Relaxed structures from a DFT study of the reaction SiH2Cl2(g) → SiHCl2* + H* (dissociative adsorption; SiHCl2 goes to the Si atom and H to the C atom) at an atom of a step's edge and the lower terrace's nearest (bare Si and bare C) on otherwise H-covered 4H-SiC(000-1) with bilayer steps

They can include metastable forms and reference structures, such as a clean host or a free molecule. Learned potentials proposed many of the starting structures, and made any amorphous part.

A slab (C80Cl2H72Si81), relaxed in r2SCAN+rVV10 with the first 96 atoms held:
235
Lattice="12.2996 0 0 0 21.3035 0 0 0 25" pbc="T T F"
H 0 0 6
H 3.075 0 6
H 6.15 0 6
H 9.225 0 6
H 1.537 2.663 6
H 4.612 2.663 6
H 7.687 2.663 6
H 10.762 2.663 6
H 0 5.326 6
H 3.075 5.326 6
H 6.15 5.326 6
H 9.225 5.326 6
H 1.537 7.989 6
H 4.612 7.989 6
H 7.687 7.989 6
H 10.762 7.989 6
H 0 10.652 6
H 3.075 10.652 6
H 6.15 10.652 6
H 9.225 10.652 6
H 1.537 13.315 6
H 4.612 13.315 6
H 7.687 13.315 6
H 10.762 13.315 6
H 0 15.978 6
H 3.075 15.978 6
H 6.15 15.978 6
H 9.225 15.978 6
H 1.537 18.641 6
H 4.612 18.641 6
H 7.687 18.641 6
H 10.762 18.641 6
Si 0 0 7.49
Si 3.075 0 7.49
Si 6.15 0 7.49
Si 9.225 0 7.49
Si 1.537 2.663 7.49
Si 4.612 2.663 7.49
Si 7.687 2.663 7.49
Si 10.762 2.663 7.49
Si 0 5.326 7.49
Si 3.075 5.326 7.49
Si 6.15 5.326 7.49
Si 9.225 5.326 7.49
Si 1.537 7.989 7.49
Si 4.612 7.989 7.49
Si 7.687 7.989 7.49
Si 10.762 7.989 7.49
Si 0 10.652 7.49
Si 3.075 10.652 7.49
Si 6.15 10.652 7.49
Si 9.225 10.652 7.49
Si 1.537 13.315 7.49
Si 4.612 13.315 7.49
Si 7.687 13.315 7.49
Si 10.762 13.315 7.49
Si 0 15.978 7.49
Si 3.075 15.978 7.49
Si 6.15 15.978 7.49
Si 9.225 15.978 7.49
Si 1.537 18.641 7.49
Si 4.612 18.641 7.49
Si 7.687 18.641 7.49
Si 10.762 18.641 7.49
C 0 1.775 8.117
C 3.075 1.775 8.117
C 6.15 1.775 8.117
C 9.225 1.775 8.117
C 1.537 4.438 8.117
C 4.612 4.438 8.117
C 7.687 4.438 8.117
C 10.762 4.438 8.117
C 0 7.101 8.117
C 3.075 7.101 8.117
C 6.15 7.101 8.117
C 9.225 7.101 8.117
C 1.537 9.764 8.117
C 4.612 9.764 8.117
C 7.687 9.764 8.117
C 10.762 9.764 8.117
C 0 12.427 8.117
C 3.075 12.427 8.117
C 6.15 12.427 8.117
C 9.225 12.427 8.117
C 1.537 15.09 8.117
C 4.612 15.09 8.117
C 7.687 15.09 8.117
C 10.762 15.09 8.117
C 0 17.753 8.117
C 3.075 17.753 8.117
C 6.15 17.753 8.117
C 9.225 17.753 8.117
C 1.537 20.416 8.117
C 4.612 20.416 8.117
C 7.687 20.416 8.117
C 10.762 20.416 8.117
Si 0 1.779 10.003
Si 3.075 1.779 10.002
Si 6.15 1.779 10.002
Si 9.224 1.779 10.003
Si 1.539 4.441 9.999
Si 4.612 4.439 10.018
Si 7.687 4.442 10
Si 10.763 4.441 9.999
Si 0 7.102 10
Si 3.068 7.109 10.014
Si 6.158 7.112 10.012
Si 9.228 7.103 9.997
Si 1.534 9.762 9.999
Si 4.606 9.765 9.992
Si 7.694 9.767 9.993
Si 10.763 9.76 9.999
Si -0.001 12.422 9.999
Si 3.072 12.422 9.999
Si 6.149 12.421 9.998
Si 9.226 12.422 9.999
Si 1.536 15.088 10.008
Si 4.612 15.088 10.008
Si 7.687 15.088 10.008
Si 10.762 15.088 10.009
Si -0.001 17.746 10.015
Si 3.074 17.746 10.015
Si 6.149 17.746 10.015
Si 9.224 17.746 10.015
Si 1.537 20.422 9.986
Si 4.612 20.423 9.987
Si 7.687 20.422 9.986
Si 10.762 20.422 9.986
C 4.617 6.229 10.474
C 1.537 0.889 10.591
C 4.612 0.889 10.591
C 7.687 0.889 10.59
C 10.762 0.889 10.591
C 0 3.555 10.591
C 3.071 3.553 10.594
C 6.153 3.553 10.598
C 9.225 3.556 10.592
C 1.535 6.215 10.588
C 7.693 6.22 10.584
C 10.763 6.216 10.582
C -0.001 8.873 10.632
C 3.072 8.88 10.631
C 6.152 8.892 10.608
C 9.225 8.874 10.631
C 1.535 11.533 10.631
C 4.61 11.533 10.63
C 7.688 11.533 10.632
C 10.761 11.532 10.631
C -0.001 14.193 10.629
C 3.074 14.193 10.629
C 6.149 14.192 10.629
C 9.224 14.193 10.629
C 0 19.536 10.568
C 3.075 19.536 10.568
C 6.15 19.536 10.568
C 9.224 19.536 10.568
C 1.537 16.865 10.664
C 4.612 16.864 10.664
C 7.686 16.864 10.664
C 10.761 16.865 10.664
H 1.538 0.884 11.692
H 4.612 0.887 11.692
H 7.686 0.884 11.692
H 10.762 0.884 11.692
H 6.156 3.543 11.699
H 0.002 3.559 11.693
H 3.065 3.552 11.693
H 9.225 3.558 11.693
H 1.532 6.193 11.687
H 7.701 6.212 11.684
H 10.763 6.199 11.681
H 0 19.584 11.662
H 3.075 19.584 11.662
H 6.15 19.584 11.662
H 9.225 19.583 11.662
Si 3.065 8.855 12.509
Si 6.132 8.881 12.473
Si 9.228 8.854 12.51
Si 12.296 8.862 12.513
Si 1.534 11.51 12.521
Si 4.608 11.512 12.518
Si 7.682 11.506 12.52
Si 10.76 11.51 12.521
Si 3.073 14.169 12.517
Si 6.148 14.166 12.517
Si 9.221 14.166 12.518
Si 12.298 14.168 12.517
Si 1.536 16.838 12.565
Si 4.611 16.837 12.565
Si 7.686 16.837 12.565
Si 10.76 16.837 12.565
H 3.071 7.447 13.012
H 9.236 7.452 13.032
H 12.296 7.46 13.035
C 1.534 9.729 13.122
C 4.601 9.721 13.124
C 7.681 9.706 13.124
C 10.758 9.73 13.121
C 3.071 12.391 13.118
C 6.146 12.386 13.118
C 9.22 12.386 13.12
C 12.297 12.392 13.118
C 1.535 15.044 13.115
C 4.611 15.042 13.115
C 7.685 15.042 13.116
C 10.759 15.042 13.116
H 6.296 5.458 13.321
C 3.074 17.594 13.314
C 6.149 17.593 13.315
C 9.223 17.593 13.315
C 12.298 17.593 13.315
H 3.075 18.684 13.302
H 6.149 18.684 13.302
H 9.222 18.683 13.302
H 12.296 18.684 13.302
H 1.534 9.73 14.221
H 4.614 9.729 14.222
H 7.672 9.712 14.223
H 10.76 9.731 14.221
H 3.073 12.401 14.219
H 6.146 12.398 14.219
H 9.222 12.397 14.22
H 12.297 12.401 14.219
H 1.536 15.034 14.216
H 4.611 15.033 14.216
H 7.685 15.032 14.217
H 10.76 15.032 14.217
Cl 3.807 4.4 14.288
H 3.074 17.294 14.371
H 6.149 17.293 14.371
H 9.223 17.293 14.371
H 12.298 17.293 14.371
Si 5.44 5.621 14.502
H 4.967 6.991 14.751
Cl 6.519 5.029 16.144

A slab (C80Cl2H72Si81), relaxed in r2SCAN+rVV10 with the first 96 atoms held:
235
Lattice="12.2996 0 0 0 21.3035 0 0 0 25" pbc="T T F"
H 0 0 6
H 3.075 0 6
H 6.15 0 6
H 9.225 0 6
H 1.537 2.663 6
H 4.612 2.663 6
H 7.687 2.663 6
H 10.762 2.663 6
H 0 5.326 6
H 3.075 5.326 6
H 6.15 5.326 6
H 9.225 5.326 6
H 1.537 7.989 6
H 4.612 7.989 6
H 7.687 7.989 6
H 10.762 7.989 6
H 0 10.652 6
H 3.075 10.652 6
H 6.15 10.652 6
H 9.225 10.652 6
H 1.537 13.315 6
H 4.612 13.315 6
H 7.687 13.315 6
H 10.762 13.315 6
H 0 15.978 6
H 3.075 15.978 6
H 6.15 15.978 6
H 9.225 15.978 6
H 1.537 18.641 6
H 4.612 18.641 6
H 7.687 18.641 6
H 10.762 18.641 6
Si 0 0 7.49
Si 3.075 0 7.49
Si 6.15 0 7.49
Si 9.225 0 7.49
Si 1.537 2.663 7.49
Si 4.612 2.663 7.49
Si 7.687 2.663 7.49
Si 10.762 2.663 7.49
Si 0 5.326 7.49
Si 3.075 5.326 7.49
Si 6.15 5.326 7.49
Si 9.225 5.326 7.49
Si 1.537 7.989 7.49
Si 4.612 7.989 7.49
Si 7.687 7.989 7.49
Si 10.762 7.989 7.49
Si 0 10.652 7.49
Si 3.075 10.652 7.49
Si 6.15 10.652 7.49
Si 9.225 10.652 7.49
Si 1.537 13.315 7.49
Si 4.612 13.315 7.49
Si 7.687 13.315 7.49
Si 10.762 13.315 7.49
Si 0 15.978 7.49
Si 3.075 15.978 7.49
Si 6.15 15.978 7.49
Si 9.225 15.978 7.49
Si 1.537 18.641 7.49
Si 4.612 18.641 7.49
Si 7.687 18.641 7.49
Si 10.762 18.641 7.49
C 0 1.775 8.117
C 3.075 1.775 8.117
C 6.15 1.775 8.117
C 9.225 1.775 8.117
C 1.537 4.438 8.117
C 4.612 4.438 8.117
C 7.687 4.438 8.117
C 10.762 4.438 8.117
C 0 7.101 8.117
C 3.075 7.101 8.117
C 6.15 7.101 8.117
C 9.225 7.101 8.117
C 1.537 9.764 8.117
C 4.612 9.764 8.117
C 7.687 9.764 8.117
C 10.762 9.764 8.117
C 0 12.427 8.117
C 3.075 12.427 8.117
C 6.15 12.427 8.117
C 9.225 12.427 8.117
C 1.537 15.09 8.117
C 4.612 15.09 8.117
C 7.687 15.09 8.117
C 10.762 15.09 8.117
C 0 17.753 8.117
C 3.075 17.753 8.117
C 6.15 17.753 8.117
C 9.225 17.753 8.117
C 1.537 20.416 8.117
C 4.612 20.416 8.117
C 7.687 20.416 8.117
C 10.762 20.416 8.117
Si 0 1.779 10.003
Si 3.075 1.778 10.003
Si 6.15 1.78 10.003
Si 9.225 1.78 10.003
Si 1.537 4.44 9.999
Si 4.612 4.436 9.997
Si 7.689 4.44 9.998
Si 10.761 4.441 9.999
Si -0.001 7.104 10.001
Si 3.072 7.104 9.998
Si 6.152 7.097 9.998
Si 9.228 7.105 9.995
Si 1.535 9.763 9.998
Si 4.611 9.758 10.004
Si 7.69 9.758 10.005
Si 10.764 9.763 9.999
Si 0 12.424 9.998
Si 3.075 12.423 9.998
Si 6.15 12.422 9.998
Si 9.225 12.422 9.999
Si 1.538 15.09 10.008
Si 4.612 15.089 10.008
Si 7.687 15.089 10.008
Si 10.762 15.09 10.008
Si 0 17.747 10.014
Si 3.075 17.747 10.014
Si 6.15 17.747 10.014
Si 9.224 17.747 10.014
Si 1.538 20.422 9.986
Si 4.613 20.423 9.986
Si 7.687 20.423 9.986
Si 10.762 20.423 9.986
C 1.537 0.889 10.591
C 4.613 0.889 10.591
C 7.687 0.889 10.591
C 10.762 0.889 10.591
C 0 3.555 10.591
C 3.074 3.554 10.592
C 6.15 3.556 10.592
C 9.225 3.555 10.592
C 1.537 6.216 10.583
C 4.611 6.214 10.579
C 7.692 6.219 10.569
C 10.762 6.217 10.583
C 0 8.875 10.631
C 3.072 8.876 10.628
C 9.227 8.875 10.63
C 1.537 11.535 10.63
C 4.613 11.531 10.629
C 7.686 11.531 10.63
C 10.762 11.534 10.63
C 0 14.196 10.628
C 3.075 14.194 10.629
C 6.15 14.194 10.629
C 9.224 14.194 10.628
C 0 19.537 10.567
C 3.075 19.537 10.567
C 6.15 19.537 10.568
C 9.225 19.537 10.567
C 6.15 8.858 10.655
C 1.537 16.867 10.664
C 4.613 16.866 10.664
C 7.687 16.866 10.664
C 10.762 16.867 10.664
H 1.537 0.883 11.692
H 4.613 0.884 11.692
H 7.687 0.885 11.692
H 10.762 0.884 11.692
H -0.001 3.558 11.693
H 3.076 3.558 11.693
H 6.154 3.562 11.693
H 9.221 3.562 11.694
H 1.537 6.2 11.682
H 4.585 6.186 11.679
H 7.718 6.195 11.664
H 10.758 6.2 11.683
H 0 19.584 11.661
H 3.075 19.585 11.661
H 6.15 19.585 11.661
H 9.225 19.585 11.661
Si 3.059 8.877 12.505
Si 6.156 8.869 12.542
Si 9.234 8.872 12.509
Si 12.298 8.872 12.513
Si 1.535 11.523 12.52
Si 4.612 11.52 12.517
Si 7.687 11.52 12.519
Si 10.763 11.521 12.52
Si -0.001 14.177 12.516
Si 3.075 14.175 12.517
Si 6.149 14.174 12.518
Si 9.224 14.175 12.517
Si 1.537 16.845 12.565
Si 4.613 16.843 12.565
Si 7.687 16.844 12.565
Si 10.761 16.845 12.565
H 0.001 7.472 13.038
H 3.035 7.476 13.017
H 9.239 7.473 13.028
C 1.532 9.746 13.12
C 4.601 9.736 13.125
C 7.698 9.739 13.127
C 10.764 9.743 13.12
C -0.001 12.404 13.116
C 3.075 12.399 13.116
C 6.149 12.396 13.117
C 9.224 12.399 13.117
C 1.538 15.052 13.115
C 4.612 15.05 13.115
C 7.687 15.05 13.116
C 10.761 15.052 13.114
C 0 17.602 13.313
C 3.075 17.601 13.313
C 6.149 17.601 13.313
C 9.224 17.602 13.313
H 0 18.692 13.301
H 3.076 18.692 13.299
H 6.149 18.692 13.299
H 9.222 18.692 13.3
H 4.709 6.184 13.949
Si 5.994 6.918 13.949
Cl 7.395 5.384 14.028
H 1.538 9.743 14.219
H 7.71 9.75 14.226
H 10.761 9.74 14.22
H 4.584 9.758 14.223
H -0.001 12.41 14.217
H 3.077 12.405 14.217
H 6.148 12.401 14.217
H 9.223 12.406 14.217
H 1.537 15.04 14.216
H 4.612 15.038 14.216
H 7.687 15.039 14.216
H 10.761 15.04 14.215
H 0 17.302 14.37
H 3.075 17.303 14.37
H 6.149 17.303 14.37
H 9.225 17.303 14.37
Cl 6.083 7.818 15.826

A slab (C80Cl2H72Si81), relaxed in r2SCAN+rVV10 with the first 96 atoms held:
235
Lattice="12.2996 0 0 0 21.3035 0 0 0 25" pbc="T T F"
H 0 0 6
H 3.075 0 6
H 6.15 0 6
H 9.225 0 6
H 1.537 2.663 6
H 4.612 2.663 6
H 7.687 2.663 6
H 10.762 2.663 6
H 0 5.326 6
H 3.075 5.326 6
H 6.15 5.326 6
H 9.225 5.326 6
H 1.537 7.989 6
H 4.612 7.989 6
H 7.687 7.989 6
H 10.762 7.989 6
H 0 10.652 6
H 3.075 10.652 6
H 6.15 10.652 6
H 9.225 10.652 6
H 1.537 13.315 6
H 4.612 13.315 6
H 7.687 13.315 6
H 10.762 13.315 6
H 0 15.978 6
H 3.075 15.978 6
H 6.15 15.978 6
H 9.225 15.978 6
H 1.537 18.641 6
H 4.612 18.641 6
H 7.687 18.641 6
H 10.762 18.641 6
Si 0 0 7.49
Si 3.075 0 7.49
Si 6.15 0 7.49
Si 9.225 0 7.49
Si 1.537 2.663 7.49
Si 4.612 2.663 7.49
Si 7.687 2.663 7.49
Si 10.762 2.663 7.49
Si 0 5.326 7.49
Si 3.075 5.326 7.49
Si 6.15 5.326 7.49
Si 9.225 5.326 7.49
Si 1.537 7.989 7.49
Si 4.612 7.989 7.49
Si 7.687 7.989 7.49
Si 10.762 7.989 7.49
Si 0 10.652 7.49
Si 3.075 10.652 7.49
Si 6.15 10.652 7.49
Si 9.225 10.652 7.49
Si 1.537 13.315 7.49
Si 4.612 13.315 7.49
Si 7.687 13.315 7.49
Si 10.762 13.315 7.49
Si 0 15.978 7.49
Si 3.075 15.978 7.49
Si 6.15 15.978 7.49
Si 9.225 15.978 7.49
Si 1.537 18.641 7.49
Si 4.612 18.641 7.49
Si 7.687 18.641 7.49
Si 10.762 18.641 7.49
C 0 1.775 8.117
C 3.075 1.775 8.117
C 6.15 1.775 8.117
C 9.225 1.775 8.117
C 1.537 4.438 8.117
C 4.612 4.438 8.117
C 7.687 4.438 8.117
C 10.762 4.438 8.117
C 0 7.101 8.117
C 3.075 7.101 8.117
C 6.15 7.101 8.117
C 9.225 7.101 8.117
C 1.537 9.764 8.117
C 4.612 9.764 8.117
C 7.687 9.764 8.117
C 10.762 9.764 8.117
C 0 12.427 8.117
C 3.075 12.427 8.117
C 6.15 12.427 8.117
C 9.225 12.427 8.117
C 1.537 15.09 8.117
C 4.612 15.09 8.117
C 7.687 15.09 8.117
C 10.762 15.09 8.117
C 0 17.753 8.117
C 3.075 17.753 8.117
C 6.15 17.753 8.117
C 9.225 17.753 8.117
C 1.537 20.416 8.117
C 4.612 20.416 8.117
C 7.687 20.416 8.117
C 10.762 20.416 8.117
Si 0 1.779 10.003
Si 3.075 1.779 10.003
Si 6.15 1.778 10.003
Si 9.224 1.78 10.003
Si 1.538 4.441 10
Si 4.613 4.434 10.011
Si 7.687 4.442 10.001
Si 10.762 4.44 9.999
Si 3.063 7.112 10.009
Si 6.162 7.115 10.009
Si 9.227 7.103 10
Si 12.298 7.103 10
Si 1.534 9.763 9.999
Si 4.609 9.764 9.995
Si 7.693 9.766 9.996
Si 10.762 9.76 10
Si 3.073 12.422 9.999
Si 6.149 12.421 9.999
Si 9.225 12.422 9.999
Si 12.298 12.422 9.999
Si 1.537 15.088 10.008
Si 4.612 15.088 10.008
Si 7.687 15.088 10.008
Si 10.762 15.088 10.008
Si 0 17.746 10.015
Si 3.075 17.746 10.015
Si 6.149 17.746 10.015
Si 9.224 17.746 10.015
Si 1.538 20.423 9.987
Si 4.612 20.422 9.987
Si 7.687 20.422 9.986
Si 10.762 20.423 9.986
C 4.615 6.229 10.447
C 1.538 0.889 10.591
C 4.612 0.889 10.591
C 7.687 0.889 10.591
C 10.762 0.889 10.591
C 0.001 3.555 10.592
C 3.073 3.554 10.598
C 6.153 3.553 10.598
C 9.224 3.555 10.592
C 1.534 6.216 10.589
C 7.69 6.218 10.588
C 10.762 6.215 10.583
C -0.001 8.874 10.632
C 3.072 8.88 10.632
C 6.152 8.889 10.617
C 9.225 8.874 10.632
C 1.536 11.533 10.631
C 4.611 11.532 10.631
C 7.688 11.533 10.632
C 10.762 11.532 10.631
C -0.001 14.194 10.629
C 3.074 14.193 10.629
C 6.149 14.192 10.629
C 9.224 14.193 10.629
C 0 19.536 10.568
C 3.075 19.536 10.568
C 6.15 19.536 10.568
C 9.225 19.536 10.568
C 1.537 16.865 10.664
C 4.612 16.864 10.664
C 7.687 16.864 10.664
C 10.762 16.865 10.664
H 1.539 0.886 11.693
H 4.612 0.885 11.692
H 7.686 0.885 11.692
H 10.762 0.884 11.692
H 6.164 3.546 11.699
H 0.003 3.559 11.693
H 3.062 3.55 11.699
H 9.222 3.559 11.693
H 1.528 6.193 11.688
H 7.689 6.205 11.689
H 10.763 6.198 11.682
H 0 19.584 11.662
H 3.075 19.584 11.662
H 6.15 19.584 11.662
H 9.225 19.584 11.662
Si 3.067 8.862 12.509
Si 6.141 8.868 12.49
Si 9.228 8.856 12.512
Si 12.297 8.863 12.513
Si 1.535 11.512 12.521
Si 4.61 11.511 12.52
Si 7.684 11.506 12.52
Si 10.761 11.512 12.521
Si 3.074 14.17 12.517
Si 6.149 14.167 12.517
Si 9.222 14.168 12.517
Si 12.298 14.17 12.517
Si 1.537 16.839 12.565
Si 4.612 16.838 12.565
Si 7.686 16.838 12.565
Si 10.761 16.838 12.565
H 4.789 5.598 12.722
H 3.056 7.452 13.016
H 9.239 7.454 13.032
H 12.298 7.461 13.036
C 1.534 9.731 13.122
C 4.603 9.72 13.127
C 7.685 9.713 13.126
C 10.76 9.732 13.121
C 3.073 12.392 13.118
C 6.148 12.387 13.119
C 9.221 12.389 13.119
C 12.298 12.394 13.118
C 1.536 15.045 13.115
C 4.612 15.044 13.115
C 7.685 15.043 13.116
C 10.76 15.044 13.115
C 3.074 17.595 13.314
C 6.149 17.595 13.314
C 9.223 17.594 13.314
C 12.298 17.595 13.314
H 3.076 18.685 13.303
H 6.149 18.685 13.302
H 9.222 18.685 13.302
H 12.298 18.685 13.303
Si 4.7 5.431 14.18
H 1.535 9.732 14.221
H 4.61 9.726 14.225
H 7.681 9.718 14.224
H 10.761 9.732 14.22
H 3.074 12.401 14.219
H 6.148 12.399 14.219
H 9.223 12.399 14.219
H 12.297 12.402 14.218
H 1.536 15.035 14.216
H 4.612 15.033 14.216
H 7.686 15.033 14.216
H 10.761 15.034 14.216
H -0.001 17.294 14.371
H 3.074 17.294 14.371
H 6.149 17.295 14.371
H 9.223 17.294 14.371
Cl 2.932 4.48 14.622
Cl 6.269 4.243 14.776
H 4.764 6.68 14.959
